Relaxed structures from a DFT study of Si2 adsorbed on Al-terminated Al3Ta(110)

They can include metastable forms and reference structures, such as a clean host or a free molecule. Learned potentials proposed many of the starting structures, and made any amorphous part.

A slab (Al66Si2Ta18), relaxed in rev-vdW-DF2 with the first 48 atoms held:
86
Lattice="10.8783 0 0 -2.7196 12.8247 0 0 0 22.5" pbc="T T F"
Al 1.36 2.138 6
Al 4.079 2.138 6
Al 6.799 2.138 6
Al 9.518 2.138 6
Al -1.36 6.412 6
Al 1.36 6.412 6
Al 4.079 6.412 6
Al 6.799 6.412 6
Al -1.36 10.687 6
Al 1.36 10.687 6
Al 4.079 10.687 6
Al 6.799 10.687 6
Al 0 0 7.36
Ta 2.72 0 7.36
Al 5.439 0 7.36
Ta 8.159 0 7.36
Ta 0 4.275 7.36
Al 2.72 4.275 7.36
Ta 5.439 4.275 7.36
Al 8.159 4.275 7.36
Al 0 8.55 7.36
Ta 2.72 8.55 7.36
Al 5.439 8.55 7.36
Ta 8.159 8.55 7.36
Al 1.36 2.138 8.72
Al 4.079 2.138 8.72
Al 6.799 2.138 8.72
Al 9.518 2.138 8.72
Al -1.36 6.412 8.72
Al 1.36 6.412 8.72
Al 4.079 6.412 8.72
Al 6.799 6.412 8.72
Al -1.36 10.687 8.72
Al 1.36 10.687 8.72
Al 4.079 10.687 8.72
Al 6.799 10.687 8.72
Ta 0 0 10.079
Al 2.72 0 10.079
Ta 5.439 0 10.079
Al 8.159 0 10.079
Al 0 4.275 10.079
Ta 2.72 4.275 10.079
Al 5.439 4.275 10.079
Ta 8.159 4.275 10.079
Ta 0 8.55 10.079
Al 2.72 8.55 10.079
Ta 5.439 8.55 10.079
Al 8.159 8.55 10.079
Al 4.081 2.136 11.399
Al 6.798 2.138 11.399
Al 4.08 6.412 11.399
Al 6.798 6.414 11.399
Al -1.36 10.687 11.412
Al 1.364 10.683 11.413
Al 4.079 10.687 11.414
Al 6.795 10.692 11.413
Al 1.357 2.149 11.452
Al 9.523 2.151 11.452
Al -1.357 6.401 11.452
Al 1.356 6.399 11.452
Ta 0 4.275 12.697
Ta 2.739 0 12.786
Ta 8.139 0.009 12.787
Ta 5.439 4.275 12.791
Ta 2.739 8.541 12.787
Ta 8.139 8.55 12.786
Al 2.707 4.271 12.941
Al 8.172 4.28 12.942
Al 0 8.555 13.007
Al 5.439 8.574 12.991
Al -2.719 12.82 13.008
Al 2.72 12.801 12.991
Al 4.092 2.122 14.046
Al 6.789 2.125 14.046
Al 4.09 6.425 14.047
Al 6.787 6.428 14.045
Al -1.36 10.687 14.058
Al 1.362 10.685 14.061
Al 4.079 10.687 14.061
Al 6.796 10.689 14.061
Al 1.383 2.041 14.185
Al 9.501 2.05 14.18
Al 1.377 6.5 14.18
Al 9.495 6.508 14.186
Si 1.186 4.269 15.312
Si 9.699 4.281 15.313

A slab (Al66Si2Ta18), relaxed in rev-vdW-DF2 with the first 48 atoms held:
86
Lattice="10.8783 0 0 -2.7196 12.8247 0 0 0 22.5" pbc="T T F"
Al 1.36 2.138 6
Al 4.079 2.138 6
Al 6.799 2.138 6
Al 9.518 2.138 6
Al -1.36 6.412 6
Al 1.36 6.412 6
Al 4.079 6.412 6
Al 6.799 6.412 6
Al -1.36 10.687 6
Al 1.36 10.687 6
Al 4.079 10.687 6
Al 6.799 10.687 6
Al 0 0 7.36
Ta 2.72 0 7.36
Al 5.439 0 7.36
Ta 8.159 0 7.36
Ta 0 4.275 7.36
Al 2.72 4.275 7.36
Ta 5.439 4.275 7.36
Al 8.159 4.275 7.36
Al 0 8.55 7.36
Ta 2.72 8.55 7.36
Al 5.439 8.55 7.36
Ta 8.159 8.55 7.36
Al 1.36 2.138 8.72
Al 4.079 2.138 8.72
Al 6.799 2.138 8.72
Al 9.518 2.138 8.72
Al -1.36 6.412 8.72
Al 1.36 6.412 8.72
Al 4.079 6.412 8.72
Al 6.799 6.412 8.72
Al -1.36 10.687 8.72
Al 1.36 10.687 8.72
Al 4.079 10.687 8.72
Al 6.799 10.687 8.72
Ta 0 0 10.079
Al 2.72 0 10.079
Ta 5.439 0 10.079
Al 8.159 0 10.079
Al 0 4.275 10.079
Ta 2.72 4.275 10.079
Al 5.439 4.275 10.079
Ta 8.159 4.275 10.079
Ta 0 8.55 10.079
Al 2.72 8.55 10.079
Ta 5.439 8.55 10.079
Al 8.159 8.55 10.079
Al 1.361 2.137 11.399
Al 4.078 2.139 11.399
Al -1.356 6.408 11.413
Al 1.359 6.412 11.414
Al 4.075 6.417 11.413
Al 6.799 6.412 11.412
Al -1.359 10.685 11.399
Al 1.359 10.688 11.399
Al 6.802 2.126 11.451
Al 9.515 2.124 11.452
Al 4.083 10.701 11.452
Al 6.796 10.699 11.452
Ta 8.158 0 12.697
Ta 2.719 0 12.79
Ta 0.019 4.266 12.787
Ta 5.42 4.275 12.786
Ta 8.178 8.549 12.786
Ta 2.7 8.559 12.787
Al 5.451 0.004 12.941
Al 8.146 12.82 12.941
Al 2.719 4.299 12.991
Al 8.158 4.28 13.008
Al 0.001 8.526 12.991
Al 5.44 8.546 13.008
Al 1.37 2.15 14.046
Al 4.067 2.153 14.045
Al -1.347 10.671 14.045
Al 1.35 10.675 14.046
Al -1.357 6.411 14.061
Al 1.36 6.412 14.061
Al 4.077 6.414 14.061
Al 6.799 6.413 14.058
Al 6.775 2.232 14.184
Al 9.536 2.223 14.18
Al 4.061 10.6 14.18
Al 6.822 10.593 14.186
Si 6.977 0.007 15.312
Si 6.623 12.819 15.313

A slab (Al66Si2Ta18), relaxed in rev-vdW-DF2 with the first 48 atoms held:
86
Lattice="10.8783 0 0 -2.7196 12.8247 0 0 0 22.5" pbc="T T F"
Al 1.36 2.138 6
Al 4.079 2.138 6
Al 6.799 2.138 6
Al 9.518 2.138 6
Al -1.36 6.412 6
Al 1.36 6.412 6
Al 4.079 6.412 6
Al 6.799 6.412 6
Al -1.36 10.687 6
Al 1.36 10.687 6
Al 4.079 10.687 6
Al 6.799 10.687 6
Al 0 0 7.36
Ta 2.72 0 7.36
Al 5.439 0 7.36
Ta 8.159 0 7.36
Ta 0 4.275 7.36
Al 2.72 4.275 7.36
Ta 5.439 4.275 7.36
Al 8.159 4.275 7.36
Al 0 8.55 7.36
Ta 2.72 8.55 7.36
Al 5.439 8.55 7.36
Ta 8.159 8.55 7.36
Al 1.36 2.138 8.72
Al 4.079 2.138 8.72
Al 6.799 2.138 8.72
Al 9.518 2.138 8.72
Al -1.36 6.412 8.72
Al 1.36 6.412 8.72
Al 4.079 6.412 8.72
Al 6.799 6.412 8.72
Al -1.36 10.687 8.72
Al 1.36 10.687 8.72
Al 4.079 10.687 8.72
Al 6.799 10.687 8.72
Ta 0 0 10.079
Al 2.72 0 10.079
Ta 5.439 0 10.079
Al 8.159 0 10.079
Al 0 4.275 10.079
Ta 2.72 4.275 10.079
Al 5.439 4.275 10.079
Ta 8.159 4.275 10.079
Ta 0 8.55 10.079
Al 2.72 8.55 10.079
Ta 5.439 8.55 10.079
Al 8.159 8.55 10.079
Al 1.354 2.137 11.401
Al 4.085 2.138 11.401
Al 1.36 6.412 11.41
Al 4.079 6.42 11.409
Al 6.799 6.412 11.409
Al 9.519 6.405 11.409
Al -1.366 10.687 11.402
Al 1.365 10.688 11.401
Al 6.804 2.118 11.456
Al 9.513 2.117 11.456
Al 4.085 10.708 11.456
Al 6.793 10.707 11.456
Ta 2.719 0 12.773
Ta 0.013 4.274 12.772
Ta 5.426 4.29 12.779
Ta 8.171 8.535 12.779
Ta 2.705 8.551 12.772
Ta 8.158 0 12.852
Al 5.431 0.004 12.969
Al 8.159 4.239 12.977
Al 2.718 4.3 12.986
Al 0 8.524 12.986
Al 5.437 8.586 12.977
Al -2.712 12.822 12.969
Al 1.401 2.155 14.04
Al 4.04 2.158 14.041
Al -1.322 10.667 14.041
Al 1.317 10.67 14.04
Al -1.355 6.406 14.051
Al 1.359 6.412 14.051
Al 4.073 6.419 14.05
Al 6.798 6.412 14.05
Al 6.672 2.192 14.16
Al 9.646 2.19 14.155
Al 3.95 10.634 14.156
Al 6.924 10.632 14.161
Si 8.164 1.143 15.727
Si 5.432 11.685 15.725

A slab (Al66Si2Ta18), relaxed in rev-vdW-DF2 with the first 48 atoms held:
86
Lattice="10.8783 0 0 -2.7196 12.8247 0 0 0 22.5" pbc="T T F"
Al 1.36 2.138 6
Al 4.079 2.138 6
Al 6.799 2.138 6
Al 9.518 2.138 6
Al -1.36 6.412 6
Al 1.36 6.412 6
Al 4.079 6.412 6
Al 6.799 6.412 6
Al -1.36 10.687 6
Al 1.36 10.687 6
Al 4.079 10.687 6
Al 6.799 10.687 6
Al 0 0 7.36
Ta 2.72 0 7.36
Al 5.439 0 7.36
Ta 8.159 0 7.36
Ta 0 4.275 7.36
Al 2.72 4.275 7.36
Ta 5.439 4.275 7.36
Al 8.159 4.275 7.36
Al 0 8.55 7.36
Ta 2.72 8.55 7.36
Al 5.439 8.55 7.36
Ta 8.159 8.55 7.36
Al 1.36 2.138 8.72
Al 4.079 2.138 8.72
Al 6.799 2.138 8.72
Al 9.518 2.138 8.72
Al -1.36 6.412 8.72
Al 1.36 6.412 8.72
Al 4.079 6.412 8.72
Al 6.799 6.412 8.72
Al -1.36 10.687 8.72
Al 1.36 10.687 8.72
Al 4.079 10.687 8.72
Al 6.799 10.687 8.72
Ta 0 0 10.079
Al 2.72 0 10.079
Ta 5.439 0 10.079
Al 8.159 0 10.079
Al 0 4.275 10.079
Ta 2.72 4.275 10.079
Al 5.439 4.275 10.079
Ta 8.159 4.275 10.079
Ta 0 8.55 10.079
Al 2.72 8.55 10.079
Ta 5.439 8.55 10.079
Al 8.159 8.55 10.079
Al 4.073 2.137 11.402
Al 6.805 2.138 11.401
Al 4.074 6.412 11.401
Al 6.805 6.413 11.401
Al -1.36 10.688 11.409
Al 1.36 10.679 11.409
Al 4.079 10.687 11.41
Al 6.798 10.695 11.409
Al 1.354 2.157 11.457
Al 9.523 2.158 11.456
Al -1.355 6.392 11.456
Al 1.354 6.391 11.456
Ta 8.145 0.002 12.772
Ta 5.439 4.275 12.772
Ta 2.733 8.548 12.772
Ta 8.146 8.565 12.779
Ta 0.013 12.809 12.779
Ta 0 4.276 12.852
Al -0.001 0.036 12.978
Al 2.727 4.271 12.97
Al 8.151 4.279 12.969
Al 0.001 8.514 12.976
Al 5.438 8.575 12.985
Al 2.72 12.8 12.986
Al 4.118 2.117 14.041
Al 6.757 2.12 14.04
Al 4.121 6.429 14.04
Al 6.76 6.433 14.041
Al -1.36 10.687 14.05
Al 6.794 10.694 14.05
Al 1.365 10.681 14.05
Al 4.079 10.687 14.051
Al 1.488 2.082 14.161
Al 9.39 2.086 14.157
Al 1.487 6.465 14.155
Al 9.392 6.469 14.16
Si -0.003 3.134 15.726
Si 0.004 5.415 15.726

A slab (Al66Si2Ta18), relaxed in rev-vdW-DF2 with the first 48 atoms held:
86
Lattice="10.8783 0 0 -2.7196 12.8247 0 0 0 22.5" pbc="T T F"
Al 1.36 2.138 6
Al 4.079 2.138 6
Al 6.799 2.138 6
Al 9.518 2.138 6
Al -1.36 6.412 6
Al 1.36 6.412 6
Al 4.079 6.412 6
Al 6.799 6.412 6
Al -1.36 10.687 6
Al 1.36 10.687 6
Al 4.079 10.687 6
Al 6.799 10.687 6
Al 0 0 7.36
Ta 2.72 0 7.36
Al 5.439 0 7.36
Ta 8.159 0 7.36
Ta 0 4.275 7.36
Al 2.72 4.275 7.36
Ta 5.439 4.275 7.36
Al 8.159 4.275 7.36
Al 0 8.55 7.36
Ta 2.72 8.55 7.36
Al 5.439 8.55 7.36
Ta 8.159 8.55 7.36
Al 1.36 2.138 8.72
Al 4.079 2.138 8.72
Al 6.799 2.138 8.72
Al 9.518 2.138 8.72
Al -1.36 6.412 8.72
Al 1.36 6.412 8.72
Al 4.079 6.412 8.72
Al 6.799 6.412 8.72
Al -1.36 10.687 8.72
Al 1.36 10.687 8.72
Al 4.079 10.687 8.72
Al 6.799 10.687 8.72
Ta 0 0 10.079
Al 2.72 0 10.079
Ta 5.439 0 10.079
Al 8.159 0 10.079
Al 0 4.275 10.079
Ta 2.72 4.275 10.079
Al 5.439 4.275 10.079
Ta 8.159 4.275 10.079
Ta 0 8.55 10.079
Al 2.72 8.55 10.079
Ta 5.439 8.55 10.079
Al 8.159 8.55 10.079
Al 1.35 2.143 11.439
Al 4.09 2.141 11.439
Al 6.8 2.133 11.39
Al 9.518 2.134 11.391
Al -1.361 6.417 11.39
Al 1.349 6.408 11.439
Al 4.089 6.406 11.438
Al 6.799 6.415 11.392
Al -1.356 10.695 11.415
Al 1.36 10.687 11.423
Al 4.075 10.679 11.415
Al 6.799 10.687 11.406
Ta -0.036 4.276 12.735
Ta 5.474 4.273 12.736
Ta 2.72 0.027 12.815
Ta 2.72 8.522 12.815
Ta 8.159 8.575 12.77
Ta 5.439 12.799 12.769
Al 2.719 4.275 12.907
Al 8.159 4.275 13.019
Al -0.015 8.57 13.003
Al 5.455 8.558 12.998
Al 2.735 12.804 13.002
Al 8.143 12.816 12.998
Al 6.832 2.114 14.006
Al 9.485 2.116 14.007
Al 6.834 6.433 14.007
Al 9.486 6.435 14.005
Al -1.348 10.704 14.064
Al 1.36 10.687 14.076
Al 4.068 10.671 14.064
Al 6.799 10.687 14.052
Al 1.303 2.072 14.152
Al 4.137 2.066 14.152
Al 1.303 6.482 14.152
Al 4.137 6.478 14.152
Si 1.476 4.278 15.304
Si 3.966 4.271 15.301
